Relaxed structures: amorphous Al50Si26Nb24 oxide

A learned potential made each cell by melting and quenching, and DFT then relaxed it at 0 K.

A cell of the glass, with its volume free (Al18Nb8O65Si9), relaxed in r2SCAN+rVV10:
100
Lattice="10.717 0 0 0 10.717 0 0 0 10.717" pbc="T T T"
O 4.921 2.977 0.22
O 6.304 8.177 0.226
O 5.252 10.605 0.356
O 0.039 0.349 0.511
O 2.792 0.974 0.48
Nb 0.43 4.956 0.548
Nb 6.28 6.396 0.892
O 0.776 2.932 0.957
O 8.882 8.96 1.025
O 1.881 5.774 1.282
O 1.212 9.147 1.646
O 4.829 5.577 1.774
Si 0.476 10.507 2.035
O 10.016 4.407 2.075
Si 5.623 10.702 2.054
Nb 5.146 3.336 2.23
O 7.186 10.652 2.245
O 6.966 3.747 2.269
O 5.092 1.487 2.409
O 3.253 3.799 2.417
Al 3.147 5.744 2.55
O 7.207 6.637 2.457
Al 8.447 9.568 2.633
Al 0.289 2.747 2.68
O 1.143 1.066 2.851
O 4.857 9.6 2.861
Al 8.552 4.008 2.952
O 3.166 7.501 3.034
O 9.973 10.233 3.03
Al 1.55 8.269 3.072
O 9.349 2.473 3.508
O 0.529 7.005 3.657
O 8.252 8.307 3.848
Al 3.812 8.87 4.005
O 1.173 3.252 4.106
Si 7.689 6.751 4.098
O 2.185 9.67 4.122
Al 2.99 3.516 4.193
O 4.913 3.861 4.178
O 8.414 5.268 4.17
O 2.553 5.318 4.285
Al 1.741 0.675 4.624
O 3.108 1.842 4.879
Si 1.222 6.165 4.854
O 6.254 6.829 4.908
O 7.122 2.468 4.954
O 8.267 10.587 4.967
Nb 8.704 1.614 5.234
O 0.116 5.106 5.481
Al 8.637 8.882 5.539
O 0.146 1.303 5.561
Al 6.004 3.685 5.585
O 4.469 8.593 5.556
Al 0.444 3.236 5.732
O 8.667 7.038 5.752
O 1.772 7.204 5.928
Si 5.723 7.806 6.116
O 10.197 9.369 6.215
O 5.296 0.391 6.273
O 9.442 3.29 6.319
O 7.222 4.733 6.336
Nb 8.987 5.298 6.435
O 6.998 8.884 6.407
O 2.232 0.24 6.536
O 4.744 3.095 6.641
Nb 3.934 1.446 6.822
O 1.665 3.438 6.955
O 7.876 1.055 7.242
Al 6.646 10.478 7.189
Nb 0.577 10.35 7.302
O 5.314 7.08 7.517
Al 1.412 7.243 7.6
O 10.543 6.461 7.714
O 1.201 8.92 8.249
O 8.386 5.554 8.424
O 2.778 6.601 8.433
O 10.071 0.403 8.565
Si 1.756 3.448 8.569
O 4.196 1.171 8.665
Al 8.649 1.511 8.755
O 6.268 3.841 8.75
Si 4.253 7.042 8.784
O 6.292 9.885 8.766
O 1.311 1.945 9.009
O 3.26 3.76 8.983
O 9.061 8.475 9.049
Al 9.526 6.79 9.073
Si 7.666 4.34 9.298
O 8.714 3.124 9.376
O 0.819 4.462 9.453
O 4.217 8.505 9.53
Al 4.782 4.163 9.566
O 4.915 5.953 9.866
Si 5.532 9.31 10.018
O 8.087 0.485 10.114
Nb 9.325 9.874 10.247
Al 4.225 1.357 10.41
Al 1.295 1.566 10.699
O 7.397 5.181 10.712
O 10.034 6.321 10.661

A cell of the glass, with its volume free (Al17Nb9O66Si9), relaxed in r2SCAN+rVV10:
101
Lattice="10.9593 0 0 0 10.9593 0 0 0 10.9593" pbc="T T T"
O 5.561 0.775 0.422
Si 4.096 1.713 0.386
O 1.578 9.249 0.376
Al 3.199 8.872 0.736
O 0.844 5.405 0.837
O 7.956 0.949 0.955
O 8.846 4.487 1.098
O 10.276 10.141 1.373
O 2.901 7.182 1.477
Nb 4.553 6.01 1.628
Si 6.594 0.44 1.682
Al 9.471 0.72 1.827
O 5.743 7.459 1.766
O 6.728 9.806 1.83
O 3.92 2.163 1.904
O 4.097 9.523 2.101
O 10.043 2.288 2.285
O 3.056 4.766 2.288
Nb 1.45 6.11 2.365
Si 5.525 8.917 2.482
O 5.511 4.585 2.575
O 0.188 7.627 2.775
Nb 9.209 3.833 2.872
Al 4.125 3.478 2.976
Al 10.404 9.304 2.989
O 6.207 1.037 3.118
O 10.594 5.266 3.171
O 8.122 5.752 3.37
O 9.165 10.901 3.396
O 8.899 8.378 3.53
O 7.511 3.288 3.586
Al 9.573 6.746 3.561
Al 6.73 4.857 3.828
O 4.377 6.678 3.795
O 0.693 10.242 3.78
O 5.904 8.815 4.071
O 1.79 5.522 4.249
O 4.713 3.019 4.621
Al 7.567 8.729 4.665
O 9.881 3.649 4.82
Nb 6.28 1.768 4.903
Si 9.013 0.205 4.986
O 8.152 1.512 5.238
Si 0.986 10.879 5.213
O 2.014 1.133 5.439
Nb 0.38 5.105 5.379
O 5.96 5.188 5.361
O 9.84 6.518 5.363
Nb 4.979 6.986 5.418
O 10.468 0.766 5.599
O 8.383 9.886 5.674
O 5.7 0.328 5.845
O 7.092 7.422 5.755
Al 10.324 2.528 6.124
O 3.633 8.1 6.103
O 1.097 9.697 6.282
O 0.795 3.547 6.367
Al 4.951 4.028 6.414
O 6.569 2.937 6.516
O 3.85 5.514 6.463
Al 8.532 6.752 6.568
O 1.099 6.166 6.772
Al 2.72 1.429 7.032
Al 2.559 9.205 7.017
O 8.269 5.16 7.16
O 4.024 2.628 7.253
O 3.418 10.72 7.258
Al 5.146 10.649 7.406
O 9.274 2.576 7.516
Nb 2.643 6.347 7.88
O 8.804 7.814 7.938
O 5.53 9.062 7.917
Nb 7.814 3.575 7.995
O 5.659 4.3 8.239
O 1.666 1.498 8.394
O 2.286 8.097 8.357
O 4.586 6.706 8.64
O 5.508 0.783 8.693
Al 5.139 2.578 8.719
O 2.062 5.272 9.225
Si 5.191 8.154 9.19
O 7.17 2.332 9.361
Al 5.923 5.643 9.441
Nb 8.495 8.376 9.632
O 10.14 4.773 9.736
O 7.57 4.908 9.723
O 6.599 7.42 9.676
O 7.606 10.06 9.78
Al 6.83 0.68 9.916
Si 1.543 1.474 9.988
O 10.236 9.062 9.96
Al 0.829 4.515 10.248
O 4.426 2.836 10.269
O 0.302 0.486 10.405
O 4.328 8.773 10.374
O 1.25 2.907 10.615
Si 8.899 5.283 10.627
O 2.871 0.817 10.766
O 4.987 5.473 10.936
O 8.873 6.903 10.859
Si 0.216 9.927 10.94

A cell of the glass, with its volume free (Al18Nb8O65Si9), relaxed in r2SCAN+rVV10:
100
Lattice="11.0253 0 0 0 11.0253 0 0 0 11.0253" pbc="T T T"
Al 4.759 4.89 0.146
O 0.517 6.599 0.075
Si 2.11 6.647 0.438
O 2.026 10.281 0.415
Nb 9.874 7.388 0.629
O 6.639 2.333 0.73
O 4.643 9.441 0.727
O 8.872 5.754 0.945
Nb 6.594 9.54 0.926
Si 1.308 0.591 0.963
Nb 4.406 1.965 0.987
O 1.359 3.953 0.97
O 7.794 7.989 1.114
O 2.563 1.611 1.174
O 5.587 6.087 1.302
O 7.598 11.01 1.357
O 4.569 3.869 1.655
Al 7.285 6.387 1.753
O 9.108 2.614 1.949
O 2.242 6.388 2.044
Al 7.72 1.604 2.055
Al 9.013 4.3 2.146
O 10.459 8.073 2.225
O 0.667 0.156 2.364
O 7.33 4.68 2.53
O 4.905 1.359 2.675
Nb 1.216 4.412 2.754
Al 5.556 4.814 2.812
O 6.182 9.222 2.842
O 10.483 4.99 2.884
O 7.255 6.944 3.527
O 1.227 2.788 3.571
Al 2.899 6.762 3.712
O 3.701 8.352 3.705
Si 0.029 0.053 3.801
O 7.202 1.725 3.796
O 9.552 0.515 3.898
O 4.761 6.129 3.87
Al 10.782 7.96 3.971
O 2.599 4.908 4.082
Nb 5.483 8.16 4.108
O 5.273 3.767 4.232
Al 5.456 2.01 4.26
O 1.293 7.235 4.471
O 0.267 9.578 4.455
Al 8.68 1.71 4.786
O 9.342 7.681 4.889
O 0.962 0.697 5.009
Si 8.005 6.815 5.001
Al 1.838 2.197 5.105
O 9.508 3.183 5.098
O 3.579 1.906 5.2
Al 4.153 4.858 5.162
O 5.613 9.545 5.467
O 0.029 5.408 5.599
O 8.385 5.408 5.72
O 6.625 7.331 5.792
O 3.334 6.373 5.906
Si 9.743 4.517 5.956
Al 1.008 10.235 6.037
O 5.816 1.78 6.11
Nb 1.551 6.433 6.38
O 8.458 0.977 6.465
Si 4.301 2.354 6.644
O 1.368 2.861 6.618
O 2.582 10.087 6.642
O 4.224 3.951 6.676
O 10.599 10.337 6.992
Nb 6.083 8.78 7.144
Al 6.889 1.02 7.343
O 10.134 4.126 7.517
O 1.536 7.876 7.542
Si 9.642 0.421 7.601
Si 0.704 3.764 7.747
O 1.555 5.16 7.782
O 4.538 8.086 7.83
O 7.778 8.433 7.816
Al 2.954 8.921 7.827
O 5.874 10.668 7.891
O 3.892 1.57 7.966
O 10.441 1.622 8.266
O 6.788 2.145 8.669
O 8.586 10.899 8.691
Al 4.541 0.318 8.951
Al 8.33 9.273 9.245
O 3.448 9.921 9.295
O 0.947 3.344 9.367
Al 10.566 2.26 9.871
O 6.828 9.385 10.125
Nb 7.25 3.123 10.153
O 9.097 3.19 10.206
O 6.267 4.674 10.17
O 9.585 8.531 10.229
O 3.912 3.272 10.451
Al 2.267 3.861 10.482
O 4.827 0.753 10.618
O 3.023 5.509 10.696
O 2.737 7.958 10.811
Si 3.285 9.46 10.902
O 0.215 1.184 11.007

A cell of the glass, with its volume free (Al17Nb9O66Si9), relaxed in r2SCAN+rVV10:
101
Lattice="11.0964 0 0 0 11.0964 0 0 0 11.0964" pbc="T T T"
Nb 0.507 3.825 0.195
O 10.087 7.694 0.234
O 10.076 5.069 0.37
O 7.525 6.789 0.468
O 1.92 7.366 0.53
O 2.796 0.304 0.704
O 6.101 9.291 0.753
Al 10.094 9.366 0.832
Si 7.247 10.379 0.873
O 6.253 4.703 1.108
O 4.521 2.422 1.157
Al 5.229 8.002 1.32
O 1.915 4.36 1.423
O 8.607 9.818 1.521
O 6.651 0.465 1.823
Al 3.478 1.214 1.988
Al 7.196 5.985 2.003
O 3.737 8.625 2.062
O 0.208 9.16 2.088
O 8.878 1.737 2.193
Al 5.493 3.529 2.171
O 10.754 3.49 2.207
Al 10.048 5.151 2.21
Nb 1.503 7.606 2.287
O 0.29 0.775 2.456
O 0.156 6.416 2.562
O 5.783 6.918 2.61
Si 10.367 1.987 2.77
Si 7.449 1.38 2.885
O 8.52 5.411 2.872
O 2.589 2.338 3.028
O 4.033 0.063 3.145
O 4.422 4.63 3.056
O 6.555 2.672 3.196
Nb 2.452 4.13 3.256
O 2.726 6.462 3.285
Si 3.615 9.653 3.34
Al 0.518 10.388 3.332
Al 4.465 6.34 3.642
O 2.016 9.428 3.671
O 7.798 0.518 4.234
O 10.307 2.118 4.383
O 1.031 4.35 4.413
O 4.514 8.977 4.528
O 7.542 7.741 4.58
O 10.606 10.41 4.74
O 3.621 3.694 5.228
Al 0.193 3.123 5.399
O 4.52 6.425 5.382
Nb 9.104 0.094 5.513
O 1.514 2.338 6.194
O 9.919 7.387 6.207
Nb 7.979 7.894 6.226
Al 4.38 4.938 6.258
Nb 4.556 8.547 6.369
O 8.277 9.779 6.435
Si 2.977 2.847 6.505
O 10.193 4.026 6.474
O 9.172 1.519 6.592
O 8.09 5.972 7.029
O 2.842 7.992 6.961
O 3.997 1.799 7.099
Nb 10.204 5.787 7.148
O 6.139 7.907 7.065
O 1.012 6.072 7.225
O 4.559 10.174 7.191
O 5.709 4.787 7.284
O 3.132 4.262 7.484
Al 4.928 0.636 7.941
Al 9.357 2.681 7.862
Si 7.142 4.961 7.928
O 7.962 3.627 8.047
Si 1.79 7.282 7.957
O 10.546 10.65 7.984
O 6.612 0.817 8.194
O 11.057 2.417 8.371
O 0.781 8.222 8.734
O 9.939 5.548 8.964
O 9.015 8.061 8.993
Al 10.428 9.177 8.959
O 2.853 6.587 9.092
Al 3.062 4.766 9.16
Nb 11.039 0.835 9.29
O 8.981 1.552 9.281
O 1.777 0.346 9.374
O 7.007 5.667 9.415
Si 7.42 1.155 9.554
O 4.267 0.926 9.697
O 1.583 4.242 9.861
O 4.508 4.223 10.062
O 3.378 9.409 10.081
O 6.624 2.336 10.337
Nb 8.986 6.684 10.316
Si 3.042 10.983 10.283
Al 4.937 2.463 10.525
Al 3.195 7.73 10.466
O 10.529 10.182 10.451
O 7.515 10.925 10.477
Al 5.769 5.491 10.678
O 0.174 2.068 11.03
O 4.699 6.935 11.059
